Relaxed structures: Fm-3m GeTe(100) on F-43m ZnS(110)

6 cells of GeTe(100) on 5 of ZnS(110), with [01-3] along [1-11]; the film is strained by +1.0% and −4.8% in the plane and +0.1% along its normal. The learned potential PET-MAD placed the film on the substrate, for up to three pairs of terminations. DFT then relaxed up to 6 Å on each side of the interface, with the rest of the substrate held and the rest of the film rigid, and the same atoms of each slab alone.

The strained slab of Fm-3m GeTe(100) alone (48 Ge and 48 Te atoms), relaxed in r2SCAN+rVV10:
96
Lattice="-7.595 5.3705 0 -3.7975 -10.7409 0 0 0 34.56" pbc="T T F"
Te -3.862 -6.849 6.814
Te -9.558 -5.06 6.814
Te -5.761 -3.271 6.814
Te -1.963 -1.48 6.814
Te -7.66 0.31 6.814
Te -3.862 2.1 6.814
Ge -5.046 -9.556 7.028
Ge -6.946 -5.977 7.029
Ge -3.147 -4.185 7.028
Ge -8.844 -2.395 7.029
Ge -5.047 -0.606 7.029
Ge -6.945 2.975 7.029
Ge -4.049 -6.856 9.68
Ge -9.746 -5.065 9.68
Ge -5.947 -3.275 9.68
Ge -2.151 -1.486 9.68
Ge -7.846 0.305 9.68
Ge -4.049 2.096 9.679
Te -4.819 -9.537 9.804
Te -6.717 -5.955 9.805
Te -2.92 -4.167 9.804
Te -8.616 -2.376 9.805
Te -4.818 -0.585 9.805
Te -6.718 2.995 9.805
Ge -4.885 -9.537 12.817
Te -3.936 -6.852 12.817
Ge -6.784 -5.957 12.817
Te -9.632 -5.062 12.817
Ge -2.986 -4.167 12.817
Te -5.834 -3.271 12.817
Ge -8.682 -2.376 12.817
Te -2.037 -1.481 12.817
Ge -4.885 -0.586 12.817
Te -7.733 0.309 12.817
Te -3.936 2.099 12.817
Ge -6.784 2.994 12.817
Te -4.885 -9.537 15.793
Ge -3.936 -6.852 15.793
Te -6.784 -5.957 15.793
Ge -9.632 -5.062 15.793
Te -2.986 -4.167 15.793
Ge -5.834 -3.271 15.793
Te -8.682 -2.376 15.793
Ge -2.037 -1.481 15.793
Te -4.885 -0.586 15.793
Ge -7.733 0.309 15.793
Ge -3.936 2.099 15.793
Te -6.784 2.994 15.793
Ge -4.885 -9.537 18.769
Te -3.936 -6.852 18.769
Ge -6.784 -5.957 18.769
Te -9.632 -5.062 18.769
Ge -2.986 -4.167 18.769
Te -5.834 -3.271 18.769
Ge -8.682 -2.376 18.769
Te -2.037 -1.481 18.769
Ge -4.885 -0.586 18.769
Te -7.733 0.309 18.769
Te -3.936 2.099 18.769
Ge -6.784 2.994 18.769
Te -4.885 -9.537 21.744
Ge -3.936 -6.852 21.744
Te -6.784 -5.957 21.744
Ge -9.632 -5.062 21.744
Te -2.986 -4.167 21.744
Ge -5.834 -3.271 21.744
Te -8.682 -2.376 21.744
Ge -2.037 -1.481 21.744
Te -4.885 -0.586 21.744
Ge -7.733 0.309 21.744
Ge -3.936 2.099 21.744
Te -6.784 2.994 21.744
Te -4.026 -6.851 24.739
Te -9.722 -5.061 24.739
Te -5.925 -3.27 24.739
Te -2.127 -1.48 24.739
Te -7.824 0.31 24.739
Te -4.026 2.1 24.739
Ge -4.808 -9.544 24.856
Ge -6.707 -5.964 24.856
Ge -2.91 -4.174 24.856
Ge -8.606 -2.383 24.856
Ge -4.808 -0.593 24.856
Ge -6.707 2.987 24.856
Ge -3.79 -6.852 27.513
Ge -9.486 -5.062 27.513
Ge -5.689 -3.272 27.513
Ge -1.891 -1.482 27.513
Ge -7.588 0.309 27.513
Ge -3.79 2.099 27.513
Te -5.012 -9.542 27.734
Te -6.911 -5.961 27.734
Te -3.114 -4.171 27.734
Te -8.81 -2.381 27.734
Te -5.012 -0.591 27.734
Te -6.911 2.989 27.734
